Relaxed point defects in CuZn2GaS4 (I-4)

Each is one defect in a periodic cell, named by the atoms that it adds and removes. Nearby atoms may have rearranged, and its site needn't be the most stable one. Unless it was free, the lattice is the bulk crystal's, which may come from another functional.

One interstitial Ga atom (Cu6Ga7S24Zn12, charge +1), loosely relaxed in r2SCAN:
49
Lattice="2.6687 -8.006 -5.3526 2.6687 8.006 -5.3526 8.006 -2.6687 5.3526" pbc="T T T"
Zn 5.383 -2.643 -7.968
Ga 7.949 -0.04 -8.005
S 6.737 -4.02 -6.65
S 3.983 -1.303 -6.664
S 9.312 -1.313 -6.69
S 6.703 1.316 -6.666
S 3.955 3.997 -6.717
Zn 5.323 -5.322 -5.377
Cu 8.02 -2.634 -5.36
Cu 2.677 2.69 -5.363
Cu 2.679 -8.004 -5.346
Cu 2.717 -2.638 -5.315
Zn 5.338 0.015 -5.327
Zn 10.664 -0.023 -5.302
Cu 7.986 2.651 -5.347
Zn 5.287 5.297 -5.348
S 6.576 -6.739 -4.02
S 4.018 -3.983 -4.029
S 9.374 -3.828 -3.981
S 6.674 -1.372 -4.032
S 12.053 -1.358 -4.016
S 3.979 1.372 -4.029
S 9.329 1.375 -4.026
S 6.649 3.956 -4.041
S 3.986 6.69 -4.023
Zn 2.7 -5.337 -2.673
Ga 5.347 -2.686 -2.73
Zn 8.05 -0.05 -2.716
Zn 2.638 0.006 -2.721
Ga 5.291 2.685 -2.718
Zn 7.947 5.306 -2.675
Ga 10.737 -2.594 -2.635
Zn 8.042 -5.217 -2.506
S 3.932 -1.444 -1.434
S 6.645 1.344 -1.438
S 9.416 4.032 -1.377
S 6.59 -3.968 -1.298
S 9.377 -1.328 -1.302
S 1.315 1.322 -1.326
S 9.411 -6.685 -1.194
Cu 5.195 -0.18 -0.19
Zn 8.023 -2.678 -0.012
Zn 8.158 2.814 0.028
Ga 6.454 1.295 1.134
S 9.331 -4.043 1.307
S 6.668 -1.367 1.353
S 9.443 1.322 1.364
Ga 8.017 -5.35 2.643
Ga 8.062 0.016 2.749

One interstitial Ga atom (Cu6Ga7S24Zn12, charge +2, atomic moments summing to 0.8 μB), loosely relaxed in r2SCAN:
49
Lattice="2.6687 -8.006 -5.3526 2.6687 8.006 -5.3526 8.006 -2.6687 5.3526" pbc="T T T"
Cu 5.365 0.002 -10.656
Zn 5.338 -2.649 -8.014
Ga 7.953 -0.052 -7.978
Zn 5.332 2.653 -8.018
S 6.702 -4.004 -6.683
S 3.966 -1.326 -6.689
S 9.305 -1.337 -6.672
S 6.701 1.324 -6.675
S 3.949 4.007 -6.7
Cu 2.688 -2.667 -5.361
Cu 7.997 -2.67 -5.357
Zn 5.328 0.008 -5.362
Zn 5.299 5.306 -5.35
Zn 5.352 -5.277 -5.329
Zn 10.649 -0.019 -5.325
Cu 7.973 2.642 -5.337
S 6.624 -6.703 -3.968
S 3.989 -3.974 -4.011
S 9.332 -3.945 -4.021
S 6.663 -1.367 -4.036
S 12.022 -1.366 -4.037
S 3.977 1.37 -4.042
S 9.337 1.378 -4.028
S 6.653 3.959 -4.034
S 4.002 6.683 -4.011
Ga 5.323 -2.653 -2.718
Ga 10.725 -2.644 -2.673
Zn 8.055 -0.054 -2.727
Zn 2.685 -0.021 -2.714
Ga 5.274 2.701 -2.732
Zn 7.942 5.313 -2.674
Zn 7.886 -5.202 -2.488
S 3.993 -1.386 -1.357
S 6.653 1.368 -1.417
S 9.47 4.075 -1.408
S 9.405 -6.706 -1.294
S 9.387 -1.353 -1.343
S 1.396 1.282 -1.254
S 6.55 -3.919 -1.248
Zn 8.139 2.815 -0.16
Cu 5.29 -0.089 -0.119
Zn 8.045 -2.657 -0.008
Cu 10.652 0.011 -0.014
Ga 6.553 1.36 1.237
S 9.356 -4.033 1.295
S 9.33 1.291 1.325
S 6.705 -1.327 1.387
Ga 8.044 -5.347 2.622
Ga 8.136 -0.105 2.813

S in place of one Cu atom (Cu5Ga6S25Zn12, charge +1), loosely relaxed in r2SCAN:
48
Lattice="2.6687 -8.006 -5.3526 2.6687 8.006 -5.3526 8.006 -2.6687 5.3526" pbc="T T T"
Zn 5.217 -2.791 -7.984
S 6.734 -3.993 -6.704
S 9.353 -1.36 -6.673
S 3.96 -1.348 -6.681
S 6.72 1.308 -6.651
S 3.908 4.04 -6.678
Cu 8.016 -2.664 -5.355
Zn 5.371 -5.274 -5.335
Zn 5.338 -0.021 -5.348
S 3.101 -7.585 -4.83
S 9.324 -4.006 -4.052
S 9.335 1.319 -4.052
S 3.983 1.354 -4.063
S 6.624 3.962 -4.069
S 6.671 -6.71 -4.046
S 3.992 -3.968 -4.01
S 6.667 -1.39 -4.033
S 4.056 6.668 -3.864
S 11.954 -1.293 -3.843
Zn 2.686 -0.085 -2.776
Zn 7.995 -5.353 -2.691
Ga 5.341 -2.674 -2.684
Zn 7.989 -0.018 -2.691
Ga 5.312 2.648 -2.719
Ga 10.62 2.665 -2.723
Zn 7.996 5.284 -2.73
Ga 5.44 -7.95 -2.587
Zn 2.727 -5.252 -2.553
Ga 10.584 -2.779 -2.632
S 1.44 1.462 -1.506
S 9.391 -6.694 -1.352
S 6.629 -4.01 -1.351
S 4.024 -1.348 -1.35
S 6.592 1.319 -1.378
S 9.317 3.942 -1.431
S 9.362 -1.364 -1.343
Zn 8.007 -7.99 -0.055
Zn 2.665 -2.693 -0.076
Zn 7.978 2.665 -0.106
Cu 10.674 -5.359 -0.004
Cu 5.347 -5.335 0.005
Zn 7.982 -2.68 -0.014
Cu 5.312 0 -0.029
Cu 10.645 -0.015 -0.02
S 9.312 -4.074 1.283
S 6.634 -1.312 1.292
S 9.297 1.293 1.26
Ga 7.946 0.011 2.581

S in place of one Zn atom (Cu6Ga6S25Zn11, charge +2), loosely relaxed in r2SCAN:
48
Lattice="2.6687 -8.006 -5.3526 2.6687 8.006 -5.3526 8.006 -2.6687 5.3526" pbc="T T T"
Ga 8.046 -0.076 -8.055
Zn 5.368 -2.693 -8.033
S 3.865 -1.433 -6.768
S 6.705 -4.055 -6.683
S 6.677 1.458 -6.653
S 3.931 4.071 -6.69
S 9.287 -1.333 -6.647
S 5.395 0.307 -5.386
Zn 5.316 -5.367 -5.349
Cu 8.013 -2.747 -5.323
Zn 10.668 0.003 -5.334
Cu 7.999 2.682 -5.295
S 4.016 1.464 -4.112
S 6.653 -6.715 -3.991
S 3.998 -3.982 -4.015
S 9.338 -4.032 -4.013
S 12.005 -1.389 -4.029
S 9.322 1.347 -3.997
S 6.68 4.033 -4.023
S 3.978 6.726 -4.011
S 6.81 -1.526 -3.922
Zn 2.528 -5.235 -2.75
Ga 5.345 -2.71 -2.658
Ga 10.641 -2.677 -2.711
Zn 2.641 -0.098 -2.697
Zn 8.021 -5.378 -2.643
Zn 8.021 -0.034 -2.632
Ga 5.431 2.734 -2.644
S 1.338 1.321 -1.388
S 9.389 -6.725 -1.322
S 6.621 -4.053 -1.315
S 9.397 -1.381 -1.305
S 4.058 -1.341 -1.347
S 6.632 1.333 -1.331
S 9.372 4.014 -1.32
Cu 10.68 -5.351 -0.044
Zn 7.976 -2.68 -0.009
Zn 2.652 -2.628 -0.012
Cu 0.021 0.029 -0.03
Cu 5.322 0.011 0.005
Cu 10.656 0.033 -0.033
Zn 8.032 2.656 -0.007
S 9.314 -4.065 1.292
S 6.666 -1.296 1.323
S 9.361 1.29 1.334
Ga 7.961 -5.304 2.662
Zn 5.358 -2.635 2.703
Ga 8.015 -0.021 2.655

S in place of one Zn atom (Cu6Ga6S25Zn11, charge +1, atomic moments summing to 0.8 μB), loosely relaxed in r2SCAN:
48
Lattice="2.6687 -8.006 -5.3526 2.6687 8.006 -5.3526 8.006 -2.6687 5.3526" pbc="T T T"
Zn 5.311 -2.637 -8.023
S 6.781 1.448 -6.885
S 6.685 -3.98 -6.663
S 3.937 -1.341 -6.725
S 9.281 -1.323 -6.719
S 3.956 3.988 -6.712
Zn 5.325 -5.349 -5.368
Zn 10.645 -0.011 -5.37
Cu 7.982 2.633 -5.392
Zn 5.302 5.317 -5.36
Cu 7.994 -2.642 -5.329
Cu 2.687 2.641 -5.341
S 5.687 0.4 -4.844
S 6.686 -6.717 -4.077
S 3.976 -3.957 -4.075
S 11.973 -1.397 -4.074
S 9.315 -3.975 -4.038
S 9.316 1.347 -4.021
S 6.662 3.959 -4.044
S 3.985 6.696 -4.05
S 6.738 -1.448 -3.889
S 3.984 1.402 -3.935
Ga 5.35 -8.024 -2.761
Zn 2.599 -5.331 -2.783
Zn 7.991 -5.359 -2.702
Ga 5.272 -2.745 -2.652
Ga 10.683 -2.703 -2.691
Ga 10.646 2.648 -2.687
Zn 7.995 5.326 -2.689
Zn 2.582 -0.109 -2.649
Zn 8.071 0.007 -2.583
Ga 5.38 2.747 -2.598
S 9.355 -6.698 -1.352
S 1.296 1.331 -1.359
S 9.366 3.982 -1.35
S 6.635 -4.015 -1.334
S 4.028 -1.367 -1.329
S 9.408 -1.386 -1.297
S 6.64 1.346 -1.316
Cu 10.672 -5.305 -0.109
Zn 7.985 -2.673 0
Cu 5.345 -0.026 -0.025
Zn 8.025 2.668 0.013
S 9.305 -4.081 1.301
S 6.664 -1.309 1.33
S 9.36 1.274 1.325
Ga 8.001 -0.009 2.658
Cu 7.997 -2.678 5.318

S in place of one Ga atom (Cu6Ga5S25Zn12, charge +1), loosely relaxed in r2SCAN:
48
Lattice="2.6687 -8.006 -5.3526 2.6687 8.006 -5.3526 8.006 -2.6687 5.3526" pbc="T T T"
Zn 5.326 -2.655 -8.054
Ga 8.005 -0.014 -8.028
S 3.962 -1.337 -6.691
S 9.304 -1.346 -6.696
S 6.712 1.321 -6.698
S 3.968 4.016 -6.707
S 6.689 -4 -6.596
Zn 5.336 0 -5.379
Zn 10.673 -0.018 -5.352
Cu 2.672 7.994 -5.356
Zn 5.286 -5.386 -5.299
Cu 7.981 -2.663 -5.345
S 3.913 1.329 -4.115
S 6.77 4.015 -4.133
S 6.672 -6.719 -4.012
S 3.999 -3.956 -4.015
S 9.328 -3.957 -3.998
S 6.66 -1.354 -4.021
S 12.011 -1.384 -4.03
S 9.336 1.365 -4.028
S 4.011 6.696 -4.019
Zn 8.013 -5.36 -2.661
Zn 2.664 -5.347 -2.691
Ga 5.332 -2.665 -2.678
Ga 10.686 -2.662 -2.677
Zn 2.641 -0.015 -2.696
Zn 8.018 -0.008 -2.699
Ga 10.665 2.665 -2.688
S 5.34 2.698 -2.569
S 9.376 -6.691 -1.314
S 6.655 -3.978 -1.347
S 4.037 -1.324 -1.345
S 9.37 -1.342 -1.337
S 1.294 1.334 -1.338
S 6.646 1.326 -1.253
S 9.376 3.99 -1.333
Cu 5.358 -5.318 -0.038
Cu 10.671 -5.341 -0.005
Zn 2.659 -2.655 -0.027
Zn 8.02 -2.669 0.007
Cu 5.361 -0.001 0.005
Cu 10.676 -0.012 -0.025
Zn 8.029 2.718 0.053
S 9.327 -4.059 1.318
S 6.696 -1.287 1.329
S 9.343 1.293 1.334
Zn 5.359 -2.661 2.667
Ga 8.006 0.009 2.688

Cu in place of one S atom (Cu7Ga6S23Zn12, charge +1), loosely relaxed in r2SCAN:
48
Lattice="2.6687 -8.006 -5.3526 2.6687 8.006 -5.3526 8.006 -2.6687 5.3526" pbc="T T T"
Zn 5.371 -2.71 -8.011
Ga 7.962 0.019 -8.01
S 6.724 -4.077 -6.67
S 3.978 -1.336 -6.699
S 9.257 -1.323 -6.674
S 3.994 4.014 -6.681
S 6.705 1.336 -6.638
Zn 5.307 -5.345 -5.365
Cu 2.687 -2.671 -5.371
Cu 7.959 -2.689 -5.361
Cu 2.683 2.677 -5.361
Cu 13.321 -2.653 -5.335
Zn 5.295 0.019 -5.334
Cu 7.969 2.694 -5.252
S 6.639 -6.695 -4.007
S 3.997 -3.972 -4.023
S 9.311 -3.984 -4.028
S 6.657 -1.368 -4.019
S 11.99 -1.366 -4.017
S 4.03 1.417 -3.993
S 9.371 1.389 -3.991
S 6.63 4.057 -4.033
S 3.976 6.716 -4.01
Zn 2.697 -5.354 -2.67
Zn 7.984 -5.343 -2.657
Ga 5.337 -2.688 -2.686
Ga 10.674 -2.69 -2.685
Zn 8.002 -0.086 -2.678
Zn 2.665 0.059 -2.723
Ga 5.464 2.532 -2.544
Cu 7.791 2.369 -2.427
S 4.038 -1.305 -1.391
S 9.349 3.968 -1.409
S 9.365 -6.675 -1.324
S 6.612 -4.003 -1.321
S 9.381 -1.347 -1.319
S 1.266 1.325 -1.341
Zn 8.018 -8.054 -0.051
Zn 7.994 -2.684 -0.024
Zn 2.649 -2.589 -0.035
Zn 8.007 2.676 0.052
Cu 5.068 -0.269 0.262
S 9.377 -4.012 1.29
S 6.713 -1.281 1.321
S 9.333 1.291 1.316
Ga 8.13 -5.326 2.647
Zn 5.288 -2.575 2.628
Ga 8.006 0.023 2.691

Cu in place of one S atom (Cu7Ga6S23Zn12, charge +3), loosely relaxed in r2SCAN:
48
Lattice="2.6687 -8.006 -5.3526 2.6687 8.006 -5.3526 8.006 -2.6687 5.3526" pbc="T T T"
Cu 5.314 0.027 -10.638
Ga 7.968 0.007 -8.043
Zn 5.339 2.641 -8.043
Zn 5.325 -2.652 -7.941
S 9.242 -1.319 -6.664
S 6.679 1.302 -6.69
S 6.694 -4.021 -6.598
S 3.951 -1.353 -6.633
S 3.999 3.967 -6.644
Zn 5.366 -0.028 -5.383
Zn 5.278 -5.39 -5.321
Cu 2.666 -2.698 -5.327
Cu 8.012 -2.655 -5.307
Cu 2.721 2.651 -5.318
S 6.541 4.01 -4.089
S 6.654 -6.703 -4.003
S 3.984 -3.993 -4.009
S 9.307 -3.957 -3.961
S 6.616 -1.412 -4.01
S 11.962 -1.382 -3.989
S 3.963 1.257 -4.018
S 9.337 1.314 -3.996
S 3.957 6.687 -3.998
Ga 4.863 2.981 -3.016
Cu 8.15 2.992 -2.973
Zn 8.307 -0.432 -2.942
Ga 5.312 -2.739 -2.657
Zn 7.99 -5.378 -2.636
Ga 10.693 -2.69 -2.605
Zn 2.573 -0.023 -2.637
S 4.068 -1.296 -1.381
S 9.375 -6.681 -1.306
S 6.623 -4.02 -1.31
S 1.251 1.315 -1.302
S 9.367 3.936 -1.333
S 9.401 -1.386 -1.235
Zn 8.058 -8.073 -0.072
Cu 5.299 -5.372 -0.074
Zn 2.586 -2.492 -0.133
Zn 7.981 -2.734 0.024
Cu 5.054 -0.316 0.321
Zn 8.312 2.929 0.409
S 9.336 -4.079 1.335
S 6.72 -1.303 1.343
S 9.4 1.245 1.389
Ga 8.128 -5.416 2.688
Zn 5.291 -2.494 2.686
Ga 7.996 0.007 2.728

Cu in place of one S atom (Cu7Ga6S23Zn12, charge -1), loosely relaxed in r2SCAN:
48
Lattice="2.6687 -8.006 -5.3526 2.6687 8.006 -5.3526 8.006 -2.6687 5.3526" pbc="T T T"
Ga 7.996 0.022 -7.99
Zn 5.485 -2.745 -7.932
S 3.951 -1.349 -6.752
S 9.301 -1.306 -6.657
S 4.005 4.106 -6.712
S 6.695 1.339 -6.647
Zn 5.426 -5.305 -5.391
Cu 2.692 -2.658 -5.355
Cu 7.995 -2.727 -5.386
Zn 5.248 -0.034 -5.391
Zn 10.658 0.027 -5.322
S 3.833 1.367 -4.253
S 6.676 -1.361 -4.111
S 6.703 4.093 -4.135
S 6.676 -6.699 -3.966
S 4.048 -3.953 -4.021
S 9.377 -3.951 -4.012
S 12.018 -1.331 -4.008
S 9.333 1.445 -4.031
S 4.003 6.733 -3.983
Ga 5.604 2.332 -3.061
Zn 7.753 0.267 -2.757
Zn 2.693 -5.307 -2.667
Zn 8.063 -5.309 -2.685
Ga 5.388 -2.619 -2.717
Ga 10.636 -2.613 -2.68
Zn 2.678 0.072 -2.736
Zn 7.98 5.247 -2.574
S 6.677 -3.943 -1.366
S 4.145 -1.2 -1.371
S 9.26 -1.228 -1.449
S 4.217 3.828 -1.394
S 9.386 -6.689 -1.316
S 1.323 1.309 -1.263
Cu 6.348 1.29 -1.159
S 9.298 3.88 -1.224
Cu 10.58 0.1 -0.153
Cu 5.36 -5.267 -0.051
Zn 8.052 -2.6 -0.034
Zn 2.707 -2.523 -0.038
Cu 10.616 5.295 0.006
Zn 7.89 2.363 0.159
Cu 5.287 -0.196 0.338
S 9.347 -4.017 1.317
S 6.741 -1.411 1.489
S 9.444 1.266 1.457
Ga 7.979 -5.268 2.684
Ga 8.066 -0.014 2.737

Cu in place of one S atom (Cu7Ga6S23Zn12, charge -3), loosely relaxed in r2SCAN:
48
Lattice="2.6687 -8.006 -5.3526 2.6687 8.006 -5.3526 8.006 -2.6687 5.3526" pbc="T T T"
Zn 5.422 -2.495 -8.023
Zn 5.358 2.658 -7.931
S 6.736 -3.828 -6.763
S 3.926 -1.306 -6.679
S 3.923 4.05 -6.699
S 9.306 -1.337 -6.616
S 6.513 1.371 -6.462
Zn 5.511 -5.283 -5.509
Cu 2.709 -2.76 -5.376
Cu 13.328 -2.658 -5.339
Cu 8.001 -2.637 -5.251
Zn 10.629 -0.029 -5.329
Zn 5.245 5.373 -5.271
Zn 5.228 -0.026 -5.22
S 3.74 1.356 -4.151
S 9.503 -3.969 -4.088
S 4.067 -4.076 -4.049
S 12.039 -1.313 -3.996
S 9.3 1.406 -4.004
S 6.633 4.03 -4.035
S 4.039 6.825 -4.012
S 6.692 -1.282 -3.917
Zn 8.115 -5.364 -2.84
Ga 5.393 -2.712 -2.763
Ga 5.31 2.465 -2.76
Ga 5.563 -7.52 -2.696
Ga 10.672 -2.64 -2.714
Zn 2.638 -0.003 -2.702
Zn 7.899 5.267 -2.543
Zn 7.885 0.501 -2.302
S 9.361 -6.726 -1.359
S 6.662 -4.09 -1.43
S 3.99 -1.458 -1.426
S 9.28 -1.351 -1.432
S 1.321 1.333 -1.302
S 9.391 3.958 -1.292
Cu 6.202 1.384 -0.979
Zn 8.152 2.277 -0.152
Zn 8.031 -2.747 -0.1
Cu 10.52 0.049 -0.124
Cu 5.294 -5.275 0.002
Cu 5.157 -0.588 0.236
S 4.694 1.547 0.616
S 9.361 -4.095 1.285
S 6.764 -1.49 1.428
S 9.448 1.298 1.476
Ga 7.979 -5.31 2.645
Ga 8.048 -0.019 2.678

Cu in place of one S atom (Cu7Ga6S23Zn12, charge -2, atomic moments summing to 0.6 μB), loosely relaxed in r2SCAN:
48
Lattice="2.6687 -8.006 -5.3526 2.6687 8.006 -5.3526 8.006 -2.6687 5.3526" pbc="T T T"
Zn 5.385 -2.647 -7.981
Ga 7.985 0.037 -7.982
S 6.728 -3.968 -6.72
S 3.957 -1.314 -6.718
S 9.322 -1.306 -6.676
S 4.008 4.112 -6.716
S 6.687 1.348 -6.63
Zn 5.41 -5.265 -5.397
Cu 2.69 -2.665 -5.357
Cu 8.023 -2.691 -5.351
Zn 5.277 -0.007 -5.326
S 3.813 1.373 -4.25
S 9.408 -3.996 -4.066
S 6.71 -1.335 -4.078
S 9.387 1.431 -4.074
S 6.66 4.054 -4.096
S 6.649 -6.681 -3.965
S 4.042 -3.939 -3.996
S 12.046 -1.341 -4.025
S 4.005 6.758 -4.007
Ga 5.39 2.441 -2.816
Zn 2.689 -5.308 -2.657
Zn 8.069 -5.299 -2.713
Ga 10.661 -2.659 -2.72
Ga 5.412 -2.593 -2.72
Zn 2.709 0.071 -2.727
Zn 7.907 0.269 -2.629
Zn 7.984 5.216 -2.597
S 9.338 -1.318 -1.456
S 9.413 -6.687 -1.353
S 6.673 -3.952 -1.366
S 4.169 -1.199 -1.346
S 1.337 1.321 -1.277
Cu 6.277 1.116 -1.247
S 9.291 3.849 -1.236
Cu 10.593 0.095 -0.18
Zn 8.034 -7.987 -0.002
Cu 5.352 -5.258 -0.023
Zn 8.069 -2.621 -0.047
Zn 2.729 -2.534 -0.018
Zn 7.805 2.186 0.032
Cu 10.622 5.288 -0.045
Cu 5.285 -0.189 0.413
S 9.363 -4.017 1.327
S 9.441 1.277 1.407
S 6.761 -1.434 1.487
Ga 7.98 -5.273 2.667
Ga 8.094 -0.01 2.694

Cu in place of one S atom (Cu7Ga6S23Zn12, charge -4, atomic moments summing to 0.5 μB), loosely relaxed in r2SCAN:
48
Lattice="2.6687 -8.006 -5.3526 2.6687 8.006 -5.3526 8.006 -2.6687 5.3526" pbc="T T T"
Zn 5.401 -2.471 -8.029
Zn 5.348 2.65 -7.928
S 6.704 -3.796 -6.765
S 3.921 -1.302 -6.654
S 3.907 4.036 -6.697
S 9.33 -1.352 -6.603
S 6.5 1.38 -6.448
Zn 5.539 -5.289 -5.515
Cu 2.703 -2.776 -5.378
Cu 2.693 -7.96 -5.31
Cu 8.019 -2.675 -5.264
Zn 10.618 -0.015 -5.303
Zn 5.223 5.386 -5.284
Zn 5.214 -0.013 -5.203
S 4.059 -4.105 -4.058
S 9.492 -3.963 -4.051
S 3.772 1.365 -4.087
S 6.673 4.098 -4.078
S 6.673 -1.343 -3.97
S 12.024 -1.324 -3.976
S 9.262 1.365 -3.964
S 4.066 6.851 -3.987
Zn 8.061 -5.408 -2.885
Ga 5.369 -2.722 -2.772
Ga 5.634 -7.497 -2.654
Ga 10.644 -2.642 -2.666
Zn 2.601 -0.007 -2.727
Ga 5.428 2.556 -2.688
Ga 10.616 2.675 -2.701
Zn 7.933 5.299 -2.562
Zn 7.748 0.308 -2.259
S 3.934 -1.493 -1.465
S 9.342 -6.725 -1.365
S 6.66 -4.086 -1.44
S 9.311 -1.346 -1.373
S 1.321 1.366 -1.32
S 9.441 4.014 -1.297
Cu 6.226 1.379 -0.957
Zn 8.097 2.4 -0.197
Zn 8.017 -2.741 -0.096
Cu 10.55 0.043 -0.058
Cu 5.313 -5.29 0.017
Cu 5.331 -0.629 0.007
S 4.662 1.457 0.589
S 9.333 -4.126 1.275
S 6.777 -1.475 1.434
S 9.427 1.357 1.442
Ga 8.054 0.018 2.651

Cu in place of one Zn atom (Cu7Ga6S24Zn11, charge -1), relaxed in r2SCAN:
48
Lattice="2.6687 -8.006 -5.3526 2.6687 8.006 -5.3526 8.006 -2.6687 5.3526" pbc="T T T"
Zn 5.337 -2.656 -8.032
Ga 7.982 0.03 -8
Cu 5.337 2.667 -8.019
S 6.7 -4.017 -6.684
S 3.965 -1.315 -6.689
S 9.306 -1.328 -6.695
S 6.695 1.348 -6.695
S 3.985 3.995 -6.697
Cu 2.679 -2.674 -5.352
Cu 8.008 -2.669 -5.358
Zn 5.372 0.018 -5.373
Cu 2.677 2.684 -5.366
Cu 8.007 2.653 -5.364
Zn 5.309 5.32 -5.366
Zn 5.298 -5.305 -5.322
Cu 13.332 -2.664 -5.347
Zn 10.689 -0.041 -5.32
S 6.658 -6.71 -4.033
S 3.971 -3.98 -3.996
S 9.335 -3.975 -4.01
S 6.674 -1.373 -4.017
S 12.04 -1.354 -4.004
S 4.006 1.37 -4.024
S 9.351 1.371 -4.017
S 6.667 3.955 -4.027
S 4.011 6.714 -4.014
Zn 7.993 -5.355 -2.677
Ga 5.308 -2.691 -2.709
Ga 10.706 -2.643 -2.713
Zn 2.679 -0.008 -2.68
Zn 8.023 -0.007 -2.683
Ga 10.705 2.64 -2.653
Ga 5.33 2.669 -2.682
Zn 7.997 5.327 -2.684
S 9.367 -6.694 -1.324
S 6.633 -3.991 -1.34
S 4.04 -1.352 -1.327
S 9.385 -1.351 -1.331
S 1.3 1.342 -1.337
S 6.639 1.344 -1.34
S 9.376 3.99 -1.34
Zn 8.011 -2.674 -0.006
Cu 5.336 -0.001 -0.005
Zn 8.004 2.681 -0.003
S 9.34 -4.039 1.33
S 6.675 -1.299 1.335
S 9.334 1.3 1.331
Ga 8.005 0.002 2.681

Cu in place of one Ga atom (Cu7Ga5S24Zn12, charge -2), loosely relaxed in r2SCAN:
48
Lattice="2.6687 -8.006 -5.3526 2.6687 8.006 -5.3526 8.006 -2.6687 5.3526" pbc="T T T"
Zn 5.392 -2.724 -7.963
Ga 7.996 -0.009 -8.035
Zn 5.336 2.668 -7.986
S 6.728 -4.01 -6.672
S 3.962 -1.328 -6.706
S 9.31 -1.331 -6.7
S 6.708 1.306 -6.67
S 3.959 4.028 -6.676
Zn 5.378 -5.273 -5.392
Cu 2.67 -2.666 -5.355
Cu 7.984 -2.665 -5.361
Zn 10.657 0.001 -5.364
Cu 2.668 2.647 -5.353
Zn 5.265 0.029 -5.303
S 6.658 -6.716 -4.028
S 3.989 -3.973 -3.996
S 9.348 -3.972 -4.035
S 6.669 -1.352 -4.025
S 12.008 -1.359 -4.02
S 3.996 1.384 -4.027
S 9.336 1.359 -4.018
S 6.674 3.955 -4.031
S 4.002 6.697 -4.019
Zn 8.001 -5.338 -2.703
Ga 10.668 -2.682 -2.687
Ga 5.337 -2.638 -2.692
Zn 2.716 0.051 -2.73
Cu 5.336 2.665 -2.681
Ga 10.665 2.665 -2.68
Zn 7.974 5.271 -2.733
Zn 7.943 0.037 -2.616
S 6.642 -3.984 -1.359
S 9.371 -1.356 -1.354
S 9.376 -6.684 -1.341
S 4.036 -1.333 -1.344
S 1.305 1.349 -1.324
S 6.628 1.343 -1.326
S 9.376 3.981 -1.323
Cu 5.335 -5.316 0.001
Zn 2.739 -2.694 0.037
Zn 8.004 -2.659 -0.005
Cu 0.002 -0.003 -0.003
Cu 5.358 0.005 -0.011
Zn 7.981 2.594 -0.036
S 9.329 -4.042 1.33
S 9.359 1.304 1.343
S 6.684 -1.304 1.354
Ga 8.035 -0.001 2.664

Cu in place of one Ga atom (Cu7Ga5S24Zn12, charge -1, atomic moments summing to 0.9 μB), loosely relaxed in r2SCAN:
48
Lattice="2.6687 -8.006 -5.3526 2.6687 8.006 -5.3526 8.006 -2.6687 5.3526" pbc="T T T"
Zn 5.396 -2.722 -7.982
Ga 7.995 -0.007 -8.036
Zn 5.343 2.669 -8.011
S 6.742 -4.037 -6.665
S 3.971 -1.339 -6.705
S 9.303 -1.325 -6.692
S 6.705 1.31 -6.674
S 3.972 4.023 -6.683
Zn 5.369 -5.306 -5.373
Cu 7.966 -2.675 -5.362
Zn 10.659 0.001 -5.359
Cu 2.67 8.004 -5.35
Zn 5.277 0.026 -5.326
S 6.668 -6.721 -4.021
S 3.998 -3.969 -4.015
S 9.343 -3.966 -4.025
S 6.666 -1.358 -4.031
S 12.007 -1.362 -4.019
S 3.988 1.38 -4.031
S 9.332 1.361 -4.01
S 6.688 3.974 -4.031
S 4.001 6.696 -4.018
Zn 8.003 -5.342 -2.691
Ga 5.329 -2.653 -2.688
Ga 10.675 -2.677 -2.684
Zn 2.694 0.036 -2.725
Cu 5.342 2.667 -2.709
Ga 10.668 2.668 -2.674
Zn 7.99 5.293 -2.711
Zn 7.946 0.037 -2.634
S 6.641 -3.979 -1.353
S 9.369 -1.346 -1.351
S 9.376 -6.684 -1.335
S 4.036 -1.332 -1.348
S 1.303 1.344 -1.327
S 6.608 1.356 -1.317
S 9.379 3.984 -1.318
Cu 5.336 -5.322 0.001
Cu 10.673 -5.332 -0.003
Zn 2.725 -2.685 0.024
Zn 8.007 -2.66 -0.002
Cu 5.37 0.003 -0.005
Cu 10.67 -0.014 0
Zn 7.982 2.617 -0.024
S 9.327 -4.045 1.328
S 9.355 1.304 1.342
S 6.684 -1.3 1.35
Ga 8.027 0 2.674

Zn in place of one S atom (Cu6Ga6S23Zn13, charge +2), relaxed in r2SCAN:
48
Lattice="2.6687 -8.006 -5.3526 2.6687 8.006 -5.3526 8.006 -2.6687 5.3526" pbc="T T T"
Zn 5.358 -2.636 -8.009
Ga 7.98 0.01 -8.031
S 6.723 -3.997 -6.655
S 3.962 -1.329 -6.684
S 9.304 -1.291 -6.696
S 6.711 1.342 -6.689
S 3.984 4.023 -6.707
Zn 5.309 -5.333 -5.366
Cu 2.679 -2.662 -5.355
Cu 8.013 -2.622 -5.374
Zn 5.329 0.029 -5.396
Cu 2.688 2.7 -5.392
S 6.682 3.998 -4.055
S 6.666 -6.671 -4.017
S 4.007 -3.959 -4.03
S 9.326 -3.931 -4.016
S 6.646 -1.354 -4.038
S 12.013 -1.356 -4.037
S 3.995 1.389 -4.038
S 9.332 1.401 -4.037
S 3.994 6.72 -4.033
Zn 8.238 -0.219 -2.896
Ga 5.246 2.798 -2.797
Zn 2.68 -5.337 -2.694
Zn 8.028 -5.332 -2.655
Ga 5.351 -2.703 -2.69
Ga 10.722 -2.654 -2.682
Zn 2.638 0.033 -2.695
Zn 7.974 5.361 -2.665
S 4.049 -1.321 -1.384
S 9.365 3.992 -1.371
S 9.384 -6.663 -1.324
S 6.643 -3.994 -1.335
S 9.404 -1.344 -1.308
S 1.285 1.344 -1.333
Zn 6.454 1.097 -1.209
Zn 8.021 -7.992 -0.011
Cu 5.322 -5.323 -0.019
Zn 8.027 -2.704 -0.015
Zn 2.643 -2.632 -0.029
Cu 10.647 5.335 -0.023
Zn 8.225 2.871 0.219
Cu 5.091 -0.288 0.283
S 9.358 -4.036 1.322
S 6.727 -1.314 1.343
S 9.373 1.281 1.343
Ga 8.034 -5.339 2.656
Ga 8.006 0.026 2.711
